Relaxed structures from a DFT study of InCl3 adsorbed on bare β-Ga2O3(010)

They can include metastable forms and reference structures, such as a clean host or a free molecule. Learned potentials proposed many of the starting structures, and made any amorphous part.

A slab (Cl3Ga48InO72), relaxed in r2SCAN+rVV10 with the first 40 atoms held:
124
Lattice="11.595 0 0 -2.9132 11.8541 0 0 0 29" pbc="T T F"
O 1.456 0.069 5.014
O 7.253 0.069 5.014
O 1.499 3.641 5.036
O 7.296 3.641 5.036
O 4.134 3.983 5
O 9.931 3.983 5
O -1.263 7.878 5.001
O 4.535 7.878 5.001
O 1.372 8.219 5.035
O 7.17 8.219 5.035
O 1.415 11.791 5.014
O 7.213 11.791 5.014
Ga 1.415 1.8 5.404
Ga 7.213 1.8 5.404
Ga -0.049 4.481 5.366
Ga 5.748 4.481 5.366
Ga 2.92 7.38 5.366
Ga 8.718 7.38 5.366
Ga 1.456 10.06 5.404
Ga 7.253 10.06 5.404
Ga 4.34 0.983 6.488
Ga 10.137 0.983 6.488
Ga 3.006 4.064 6.47
Ga 8.803 4.064 6.47
Ga -0.135 7.796 6.471
Ga 5.663 7.796 6.471
Ga -1.469 10.877 6.488
Ga 4.329 10.877 6.488
O 0.099 5.854 6.574
O 5.896 5.854 6.574
O 2.772 6.006 6.574
O 8.57 6.006 6.574
O 0.068 2.008 6.723
O 5.866 2.008 6.723
O 2.818 2.07 6.684
O 8.616 2.07 6.684
O 0.053 9.79 6.684
O 5.85 9.79 6.684
O 2.803 9.852 6.723
O 8.6 9.852 6.723
O 9.985 4.066 8.042
O 4.28 0.03 8.111
O 7.286 0 8.087
O 10.09 0.017 8.114
O 1.579 3.87 8.127
O 7.357 3.869 8.126
O 4.198 4.06 8.063
O -1.299 7.785 8.053
O 4.491 7.785 8.061
O 1.329 7.994 8.123
O 7.119 7.982 8.125
O -1.421 11.844 8.109
Ga 1.336 1.893 8.188
Ga 0.012 4.901 8.179
Ga 5.815 4.926 8.197
Ga 2.871 6.939 8.194
Ga 8.673 6.944 8.191
Ga 7.117 1.902 8.252
Ga 1.542 9.972 8.252
Ga 7.343 9.965 8.254
Ga 8.81 4.015 9.539
Ga -0.103 7.833 9.536
Ga 5.69 7.846 9.547
O 0.085 1.91 9.639
Ga 3.027 4.035 9.555
O 5.906 9.803 9.645
Ga -1.439 10.84 9.649
Ga 4.363 10.848 9.602
Ga 4.332 0.999 9.659
Ga 10.085 0.986 9.668
O 8.558 2.042 9.672
O 2.754 2.052 9.689
O 0.103 5.918 9.673
O 2.881 5.934 9.714
O 5.83 5.926 9.717
O 8.62 5.917 9.684
O 0.112 9.819 9.667
O 8.54 9.996 9.74
O 5.947 1.847 9.759
O 2.713 10.061 9.757
O 10.095 3.961 11.02
O -1.355 7.85 11.022
Ga 1.251 1.905 11.085
O 1.562 3.857 11.146
O 4.274 3.893 11.105
O 7.333 3.852 11.105
O 1.391 7.994 11.064
O 4.452 7.98 11.078
O 7.21 7.99 11.12
O 1.539 0.005 11.239
O 4.497 11.771 11.229
O 4.192 0.135 11.318
O 10.119 0.054 11.298
Ga 7.151 1.858 11.346
Ga 5.822 4.929 11.309
Ga 0.016 4.971 11.277
Ga 8.71 6.868 11.299
Ga 2.921 6.963 11.289
Ga 1.561 9.993 11.36
Ga 7.483 9.958 11.382
Ga -0.028 7.717 12.347
Ga 8.774 4.095 12.362
Ga 2.974 4.233 12.419
Ga 5.806 7.718 12.391
Ga 4.363 10.365 12.409
Ga 4.374 1.477 12.558
O 0.193 2.048 12.643
Ga -1.37 10.613 12.647
Ga 10.141 1.193 12.743
O 8.681 2.27 12.691
O 0.096 9.539 12.653
O 6.01 1.974 12.811
O 8.697 5.822 12.773
O 0.052 5.988 12.766
O 2.907 5.955 12.784
O 5.806 5.986 12.772
O 5.921 9.554 12.779
O 2.74 9.907 12.788
O 8.643 9.886 12.794
O 2.937 2.491 13.129
In 1.217 1.955 14.422
Cl -0.492 11.681 14.579
Cl 10.494 0.593 14.872
Cl 1.315 3.578 16.039

A slab (Cl3Ga48InO72), relaxed in r2SCAN+rVV10 with the first 40 atoms held:
124
Lattice="11.595 0 0 -2.9132 11.8541 0 0 0 29" pbc="T T F"
O 1.456 0.069 5.014
O 7.253 0.069 5.014
O 1.499 3.641 5.036
O 7.296 3.641 5.036
O 4.134 3.983 5
O 9.931 3.983 5
O -1.263 7.878 5.001
O 4.535 7.878 5.001
O 1.372 8.219 5.035
O 7.17 8.219 5.035
O 1.415 11.791 5.014
O 7.213 11.791 5.014
Ga 1.415 1.8 5.404
Ga 7.213 1.8 5.404
Ga -0.049 4.481 5.366
Ga 5.748 4.481 5.366
Ga 2.92 7.38 5.366
Ga 8.718 7.38 5.366
Ga 1.456 10.06 5.404
Ga 7.253 10.06 5.404
Ga 4.34 0.983 6.488
Ga 10.137 0.983 6.488
Ga 3.006 4.064 6.47
Ga 8.803 4.064 6.47
Ga -0.135 7.796 6.471
Ga 5.663 7.796 6.471
Ga -1.469 10.877 6.488
Ga 4.329 10.877 6.488
O 0.099 5.854 6.574
O 5.896 5.854 6.574
O 2.772 6.006 6.574
O 8.57 6.006 6.574
O 0.068 2.008 6.723
O 5.866 2.008 6.723
O 2.818 2.07 6.684
O 8.616 2.07 6.684
O 0.053 9.79 6.684
O 5.85 9.79 6.684
O 2.803 9.852 6.723
O 8.6 9.852 6.723
O 4.481 7.794 8.042
O 4.293 0.017 8.11
O 10.093 0.006 8.087
O 1.542 3.866 8.123
O 7.347 3.877 8.125
O 4.17 4.075 8.052
O 9.974 4.075 8.061
O -1.327 7.8 8.064
O 1.292 7.99 8.127
O 7.109 7.99 8.126
O -1.409 11.83 8.111
O 4.376 11.843 8.114
Ga 0 4.92 8.194
Ga 5.793 4.915 8.191
Ga 8.651 6.934 8.197
Ga 2.859 6.959 8.179
Ga 1.535 9.967 8.188
Ga 1.329 1.888 8.252
Ga 7.122 1.895 8.253
Ga 7.35 9.958 8.252
Ga 2.974 4.028 9.536
Ga 8.776 4.015 9.547
Ga 5.656 7.845 9.539
Ga 4.31 1.02 9.649
Ga 10.103 1.013 9.602
O 8.559 2.056 9.646
Ga -0.156 7.825 9.556
O 2.786 9.95 9.639
O 5.926 1.864 9.74
O 2.759 2.041 9.668
O -0.009 5.926 9.714
O 2.768 5.942 9.673
O 5.847 5.943 9.684
O 8.637 5.934 9.716
O 0.118 9.809 9.689
O 5.908 9.817 9.672
Ga -1.461 10.861 9.659
Ga 4.381 10.873 9.668
O 0.158 1.8 9.757
O 8.52 10.013 9.759
O 4.227 4.011 11.022
O 4.372 7.9 11.02
O 1.481 3.866 11.064
O 7.258 3.87 11.119
O 10.015 3.881 11.078
O -1.402 7.967 11.104
O 1.309 8.004 11.146
O 7.134 8.009 11.105
Ga 1.621 9.956 11.086
O 4.246 0.002 11.24
O 9.97 0.089 11.23
Ga -0.049 4.898 11.29
Ga 5.757 4.992 11.299
Ga 2.855 6.889 11.277
Ga 8.645 6.931 11.309
Ga 7.317 10.002 11.347
O -1.32 11.726 11.317
O 4.348 11.806 11.297
Ga 1.311 1.867 11.359
Ga 6.986 1.903 11.38
Ga 2.9 4.144 12.347
Ga 10.105 1.494 12.41
Ga 8.661 4.142 12.391
Ga -0.102 7.628 12.42
Ga 5.693 7.765 12.362
Ga 4.243 1.249 12.647
O 2.679 9.812 12.644
Ga -1.502 10.385 12.559
O 2.776 2.322 12.654
O 5.786 9.59 12.691
Ga 4.326 10.667 12.742
O 0.134 1.952 12.789
O 5.826 1.976 12.792
O 8.547 2.306 12.779
O -0.035 5.907 12.784
O 2.819 5.873 12.767
O 8.661 5.874 12.773
O 5.769 6.038 12.773
O 8.457 9.887 12.812
O -0.066 9.37 13.13
In 1.658 9.908 14.424
Cl 3.367 0.182 14.581
Cl 3.977 11.27 14.871
Cl 1.555 8.301 16.055

A slab (Cl3Ga48InO72), relaxed in r2SCAN+rVV10 with the first 40 atoms held:
124
Lattice="11.595 0 0 -2.9132 11.8541 0 0 0 29" pbc="T T F"
O 1.456 0.069 5.014
O 7.253 0.069 5.014
O 1.499 3.641 5.036
O 7.296 3.641 5.036
O 4.134 3.983 5
O 9.931 3.983 5
O -1.263 7.878 5.001
O 4.535 7.878 5.001
O 1.372 8.219 5.035
O 7.17 8.219 5.035
O 1.415 11.791 5.014
O 7.213 11.791 5.014
Ga 1.415 1.8 5.404
Ga 7.213 1.8 5.404
Ga -0.049 4.481 5.366
Ga 5.748 4.481 5.366
Ga 2.92 7.38 5.366
Ga 8.718 7.38 5.366
Ga 1.456 10.06 5.404
Ga 7.253 10.06 5.404
Ga 4.34 0.983 6.488
Ga 10.137 0.983 6.488
Ga 3.006 4.064 6.47
Ga 8.803 4.064 6.47
Ga -0.135 7.796 6.471
Ga 5.663 7.796 6.471
Ga -1.469 10.877 6.488
Ga 4.329 10.877 6.488
O 0.099 5.854 6.574
O 5.896 5.854 6.574
O 2.772 6.006 6.574
O 8.57 6.006 6.574
O 0.068 2.008 6.723
O 5.866 2.008 6.723
O 2.818 2.07 6.684
O 8.616 2.07 6.684
O 0.053 9.79 6.684
O 5.85 9.79 6.684
O 2.803 9.852 6.723
O 8.6 9.852 6.723
O 4.481 7.794 8.042
O 4.293 0.017 8.109
O 10.093 0.006 8.087
O 1.542 3.866 8.123
O 7.347 3.878 8.125
O 4.17 4.075 8.052
O 9.974 4.075 8.062
O -1.327 7.801 8.064
O 1.292 7.99 8.127
O 7.109 7.991 8.126
O -1.409 11.83 8.111
O 4.376 11.843 8.113
Ga -0.001 4.92 8.194
Ga 5.792 4.915 8.191
Ga 8.651 6.934 8.197
Ga 2.859 6.96 8.179
Ga 1.535 9.967 8.187
Ga 1.329 1.888 8.252
Ga 7.123 1.896 8.253
Ga 7.35 9.958 8.252
Ga 2.973 4.028 9.535
Ga 8.775 4.015 9.547
Ga 5.656 7.846 9.539
Ga 4.311 1.02 9.648
Ga 10.103 1.013 9.602
O 8.559 2.056 9.646
Ga -0.156 7.825 9.556
O 2.787 9.949 9.638
O 5.926 1.865 9.739
O 2.759 2.041 9.668
O -0.009 5.926 9.714
O 2.768 5.943 9.672
O 5.847 5.944 9.684
O 8.638 5.935 9.717
O 0.118 9.808 9.689
O 5.908 9.818 9.672
Ga -1.46 10.862 9.659
Ga 4.382 10.873 9.667
O 0.159 1.798 9.757
O 8.519 10.014 9.76
O 4.227 4.012 11.021
O 4.372 7.9 11.02
O 1.482 3.867 11.063
O 7.259 3.871 11.118
O 10.015 3.88 11.078
O -1.402 7.968 11.106
O 1.31 8.004 11.146
O 7.134 8.009 11.105
Ga 1.623 9.955 11.084
O 4.247 0.002 11.238
O 9.97 0.09 11.23
Ga -0.049 4.897 11.289
Ga 5.757 4.993 11.299
Ga 2.856 6.889 11.277
Ga 8.645 6.932 11.309
Ga 7.316 10.003 11.347
O -1.319 11.724 11.318
O 4.347 11.806 11.296
Ga 1.313 1.867 11.359
Ga 6.986 1.903 11.379
Ga 2.9 4.144 12.346
Ga 10.106 1.497 12.409
Ga 8.661 4.142 12.391
Ga -0.101 7.626 12.42
Ga 5.692 7.766 12.362
Ga 4.243 1.249 12.645
O 2.677 9.812 12.645
Ga -1.501 10.381 12.558
O 2.777 2.323 12.652
O 5.785 9.591 12.691
Ga 4.325 10.668 12.742
O 0.134 1.954 12.788
O 5.825 1.976 12.791
O 8.546 2.307 12.778
O -0.035 5.905 12.783
O 2.82 5.873 12.766
O 8.661 5.874 12.772
O 5.769 6.038 12.773
O 8.456 9.887 12.812
O -0.066 9.366 13.135
In 1.654 9.91 14.425
Cl 3.358 0.181 14.574
Cl 3.971 11.278 14.867
Cl 1.57 8.308 16.064
